Relaxed structures from a DFT study of gaseous Pt(PMe3); name: (trimethylphosphine)platinum

They can include metastable forms and fragments. An ion may have rearranged or come apart. Learned potentials proposed many of the starting structures.

The neutral form of Pt(PMe3) (3 C, 9 H, 1 P and 1 Pt atoms, singlet), relaxed in ωB97X-D3(BJ):
14
pbc="F F F"
Pt -2.232 -1.366 0.767
C 0.382 0.553 1.505
P -0.511 -0.313 0.176
C 0.801 -1.311 -0.596
C -0.774 1.008 -1.049
H 0.694 -0.176 2.264
H 1.268 1.078 1.11
H -0.293 1.278 1.98
H 1.124 -2.09 0.109
H 1.664 -0.685 -0.875
H 0.399 -1.804 -1.492
H -1.48 1.744 -0.639
H -1.217 0.575 -1.957
H 0.175 1.508 -1.303

The cation of Pt(PMe3) (3 C, 9 H, 1 P and 1 Pt atoms, charge +1, doublet), relaxed in ωB97X-D3(BJ):
14
pbc="F F F"
Pt -2.188 -1.346 0.76
C 0.385 0.564 1.54
P -0.401 -0.247 0.139
C 0.814 -1.344 -0.607
C -0.804 1.023 -1.07
H 0.683 -0.185 2.287
H 1.278 1.107 1.195
H -0.315 1.275 2.002
H 1.117 -2.115 0.116
H 1.699 -0.762 -0.908
H 0.384 -1.831 -1.494
H -1.516 1.74 -0.637
H -1.252 0.563 -1.962
H 0.115 1.557 -1.361

The anion of Pt(PMe3) (3 C, 9 H, 1 P and 1 Pt atoms, charge -1, doublet), relaxed in ωB97X-D3(BJ):
14
pbc="F F F"
Pt -2.353 -1.381 0.737
C 0.365 0.531 1.492
P -0.594 -0.348 0.186
C 0.787 -1.297 -0.586
C -0.716 1.021 -1.043
H 0.663 -0.197 2.262
H 1.264 1.035 1.093
H -0.291 1.274 1.971
H 1.1 -2.091 0.108
H 1.655 -0.659 -0.832
H 0.413 -1.78 -1.501
H -1.411 1.781 -0.656
H -1.143 0.62 -1.975
H 0.262 1.489 -1.256
